Relaxed surfaces of LiRbK2Si2Ge2 (Pnma)

Miller indices refer to the conventional cell with roughly a = 7.8 Å, b = 9.8 Å, c = 12.4 Å. A slab's termination, or an adsorbate's site, needn't be the most stable one. Unless it was free, the lattice is the bulk crystal's, which may come from another functional.

A (001) slab (8 Ge, 8 K, 4 Li, 4 Rb and 8 Si atoms), relaxed in r2SCAN:
32
Lattice="7.7744 0 0 0 9.7958 0 0 0 26.9567" pbc="T T F"
K 2.438 5.337 8.056
K 2.438 9.356 8.056
Rb 5.222 2.449 9.04
Si 1.171 2.449 9.226
Si 7.686 7.347 9.163
Ge 5.561 6.088 9.424
Ge 5.561 8.606 9.424
Li 7.753 4.939 10.387
Li 7.753 9.754 10.387
Ge 2.265 1.194 11.084
Ge 2.265 3.704 11.084
Si 0.132 2.449 11.43
Si 6.587 7.347 11.364
Rb 2.761 7.347 11.638
K 5.185 0.545 12.701
K 5.185 4.353 12.701
K 1.298 0.545 14.256
K 1.298 4.353 14.256
Rb 6.648 7.347 15.318
Si 4.019 2.449 15.527
Si 2.7 7.347 15.593
Ge 6.152 1.194 15.873
Ge 6.152 3.704 15.873
Li 3.866 4.939 16.57
Li 3.866 9.754 16.57
Ge 1.674 6.088 17.532
Ge 1.674 8.606 17.532
Si 5.058 2.449 17.731
Si 3.799 7.347 17.794
Rb 1.334 2.449 17.916
K 6.325 5.337 18.901
K 6.325 9.356 18.901

A (101) slab (16 Ge, 16 K, 8 Li, 8 Rb and 16 Si atoms), relaxed in r2SCAN with the first 20 atoms held:
64
Lattice="9.7958 0 0 0 14.7511 0 0 0 29.114" pbc="T T F"
K 5.464 7.238 12.402
K 9.229 7.238 12.402
Rb 7.347 0.724 13.041
Ge 1.198 1.525 12.988
Ge 3.7 1.525 12.988
Si 2.449 3.692 12.969
Ge 1.198 10.045 13.697
Ge 3.7 10.045 13.697
Rb 7.347 10.353 14.438
K 0.566 13.278 14.557
K 4.332 13.278 14.557
K 5.464 3.932 14.926
K 9.229 3.932 14.926
Rb 2.449 6.857 15.045
Ge 6.096 7.165 15.785
Ge 8.598 7.165 15.785
Rb 2.449 1.735 16.442
Ge 6.096 0.934 16.495
Ge 8.598 0.934 16.495
Si 7.347 13.518 16.514
K 4.532 2.564 8.176
K 8.686 8.05 8.405
Rb 2.246 11.132 8.664
K 4.931 8.213 8.984
Ge 6.044 11.376 9.098
Ge 8.528 11.409 9.102
Ge 8.594 4.971 9.707
Ge 6.083 5.084 9.777
Si 7.304 2.884 9.922
K 9.45 0.034 9.973
Rb 2.277 5.695 10.119
Si 7.316 9.894 10.74
K 4.329 14.051 10.682
Si 2.46 2.258 10.94
Si 7.277 12.26 11.117
Li 9.782 3.285 11.376
Li 4.903 3.343 11.486
Li 4.914 10.765 11.485
Li 9.728 10.848 11.459
Si 2.466 9.111 11.705
Si 7.343 4.388 11.835
Si 2.441 11.521 12.1
K 4.364 9.871 17.249
K 0.534 9.868 17.255
Si 7.347 5.674 17.352
Si 2.449 12.799 17.496
Si 7.347 8.102 17.705
Li 0.032 6.288 17.998
Li 4.866 6.289 17.999
Li 4.904 13.884 18.05
Li 9.79 13.884 18.05
Si 2.449 4.853 18.335
Si 7.347 0.197 18.51
Si 2.449 7.23 18.559
Si 2.45 14.374 19.346
K 0.123 2.468 19.507
K 4.777 2.469 19.506
Rb 7.347 11.633 19.68
Ge 1.211 12.227 19.656
Ge 3.688 12.227 19.656
Ge 1.21 5.875 20.309
Ge 3.688 5.874 20.309
Rb 7.347 6.414 20.768
K 2.45 9.233 21.052

A (010) slab (16 Ge, 16 K, 8 Li, 8 Rb and 16 Si atoms), relaxed in r2SCAN:
64
Lattice="7.7744 0 0 0 12.5361 0 0 0 35.4915" pbc="T T F"
Li 7.368 11.969 8.089
K 2.719 2.767 8.716
K 6.724 4.015 8.862
Ge 5.452 0.722 8.997
Ge 1.937 6.012 9.034
Si 7.733 1.003 10.113
Rb 2.81 11.044 10.247
Rb 6.72 7.736 10.326
Si 3.904 5.358 10.41
Si 6.532 11.411 10.379
Si 2.865 7.515 10.732
Ge 5.636 0.899 11.476
Ge 1.66 5.477 11.561
K 2.641 2.397 12.299
K 6.529 3.991 12.446
Li 0.007 12.495 12.7
Li 3.85 6.244 12.925
K 5.068 10.027 13.292
K 1.271 8.569 13.558
Ge 2.244 11.846 13.883
Ge 6.099 6.928 14.201
Si 0.113 11.421 15.139
Si 1.094 1.114 15.18
Rb 5.092 1.28 15.225
Rb 1.169 4.917 15.353
Si 4.946 5.059 15.415
Si 3.973 7.287 15.445
Ge 2.252 11.78 16.386
Ge 6.105 6.858 16.705
K 5.192 10.099 17.061
K 1.226 8.631 17.306
Li 0.034 12.517 17.602
Li 3.853 6.249 17.89
K 2.661 2.363 18.186
K 6.469 3.831 18.43
Ge 5.557 0.59 18.787
Ge 1.636 5.511 19.106
Si 7.689 1.019 20.047
Rb 2.718 11.185 20.138
Si 6.716 11.327 20.077
Si 2.793 7.382 20.311
Rb 6.57 7.548 20.267
Si 3.774 5.153 20.353
Ge 5.563 0.66 21.291
Ge 1.643 5.578 21.608
K 2.616 2.301 21.934
K 6.593 3.759 22.2
Li 0.037 12.512 22.566
Li 3.881 6.227 22.791
K 5.132 10.259 23.046
K 1.246 8.665 23.192
Ge 2.227 11.745 23.93
Ge 6.025 7.167 24.015
Si 1.022 1.247 24.759
Si 5.13 5.143 25.113
Si 7.757 11.626 25.082
Rb 4.942 1.468 25.166
Rb 1.077 4.776 25.244
Si 3.929 7.271 25.379
Ge 6.21 6.99 26.494
Ge 1.95 12.28 26.457
K 4.938 10.283 26.629
K 1.168 9.035 26.775
Li 4.293 5.701 27.402

A (011) slab (16 Ge, 16 K, 8 Li, 8 Rb and 16 Si atoms), relaxed in r2SCAN:
64
Lattice="7.7744 0 0 0 15.9095 0 0 0 31.3375" pbc="T T F"
Li 0.429 0.86 7.589
Ge 1.942 8.498 8.99
Ge 2.29 0.285 9.101
Rb 4.891 2.616 9.056
Rb 6.772 10.496 9.085
Si 1.222 2.597 9.21
Si 2.881 10.717 9.413
K 4.62 13.882 9.713
K 6.773 6.711 9.941
Si 0.008 0.637 10.131
Si 3.887 8.767 10.494
K 2.554 5.572 10.641
K 1.215 13.37 10.908
Ge 2.063 1.496 11.269
Ge 1.665 9.612 11.329
Li 7.739 3.035 11.646
Li 3.842 11.01 11.921
Ge 5.486 4.325 12.132
Ge 6.082 12.416 12.396
K 5.218 0.659 12.58
K 6.482 8.838 12.919
Si 7.635 5.342 12.955
Si 3.947 13.43 13.193
K 2.625 7.554 13.728
K 1.204 15.595 13.956
Si 6.624 3.526 14.225
Ge 5.503 5.769 14.174
Rb 2.674 3.43 14.426
Ge 6.087 13.879 14.437
Rb 1.151 11.45 14.538
Si 4.96 11.649 14.5
Li 7.739 5.955 15.559
Li 3.852 14.063 15.778
Si 1.072 8.369 16.837
Rb 5.038 8.567 16.799
Rb 6.561 0.678 16.911
Ge 2.2 6.139 16.9
Si 2.737 0.582 17.113
Ge 1.616 14.248 17.163
K 5.091 4.422 17.382
K 6.512 12.463 17.609
Si 0.06 6.587 18.145
K 2.595 11.179 18.418
Si 3.748 14.675 18.383
K 1.331 3.449 18.758
Ge 2.195 7.602 18.942
Ge 1.599 15.693 19.206
Li 7.73 9.008 19.416
Li 3.852 1.074 19.691
Ge 5.552 10.406 20.008
Ge 5.951 2.612 20.069
K 5.102 6.648 20.429
K 6.442 14.445 20.697
Si -0.001 11.25 20.844
Si 3.895 3.471 21.207
K 2.885 13.307 21.396
K 0.732 6.135 21.625
Si 6.768 9.3 21.924
Si 5.109 1.511 22.127
Ge 6.178 3.823 22.236
Rb 1.004 1.492 22.282
Rb 2.885 9.521 22.252
Ge 5.83 11.519 22.347
Li 4.316 3.249 23.749
